Relaxed crystal structures

HfCo3B2 (P6/mmm), relaxed in r2SCAN:
{"group": "P6/mmm", "cell": {"a": 4.792, "c": 3.025}, "sites": [["Hf", "1a", 0, 0, 0], ["B", "2c", "1/3", "2/3", 0], ["Co", "3g", 0.5, 0, 0.5]]}

ZrCo3B2 (P6/mmm), relaxed in r2SCAN:
{"group": "P6/mmm", "cell": {"a": 4.834, "c": 3.008}, "sites": [["Zr", "1a", 0, 0, 0], ["B", "2c", "1/3", "2/3", 0], ["Co", "3g", 0.5, 0, 0.5]]}

NbCo3B2 (P6/mmm), relaxed in r2SCAN:
{"group": "P6/mmm", "cell": {"a": 4.797, "c": 2.924}, "sites": [["Nb", "1a", 0, 0, 0], ["B", "2c", "1/3", "2/3", 0], ["Co", "3g", 0.5, 0, 0.5]]}

Hf2Fe3Co3B4 (P6/mmm), relaxed in r2SCAN:
{"group": "P6/mmm", "cell": {"a": 4.784, "c": 6.238}, "sites": [["Hf", "2e", 0, 0, 0.2444], ["B", "4h", "1/3", "2/3", 0.2417], ["Co", "3f", 0.5, 0, 0], ["Fe", "3g", 0.5, 0, 0.5]]}

Hf2Fe3Co3B4 (P6/mmm), no spin, relaxed in r2SCAN:
{"group": "P6/mmm", "cell": {"a": 4.841, "c": 5.97}, "sites": [["Hf", "2e", 0, 0, 0.2516], ["B", "4h", "1/3", "2/3", 0.249], ["Co", "3f", 0.5, 0, 0], ["Fe", "3g", 0.5, 0, 0.5]]}

VCo2B6 (P6/mmm), relaxed in r2SCAN:
{"group": "P6/mmm", "cell": {"a": 5.146, "c": 3.033}, "sites": [["V", "1a", 0, 0, 0], ["Co", "2c", "1/3", "2/3", 0], ["B", "6k", 0.3344, 0, 0.5]]}

TiCo3B2 (P6/mmm), relaxed in r2SCAN:
{"group": "P6/mmm", "cell": {"a": 4.798, "c": 2.891}, "sites": [["Ti", "1a", 0, 0, 0], ["B", "2c", "1/3", "2/3", 0], ["Co", "3g", 0.5, 0, 0.5]]}
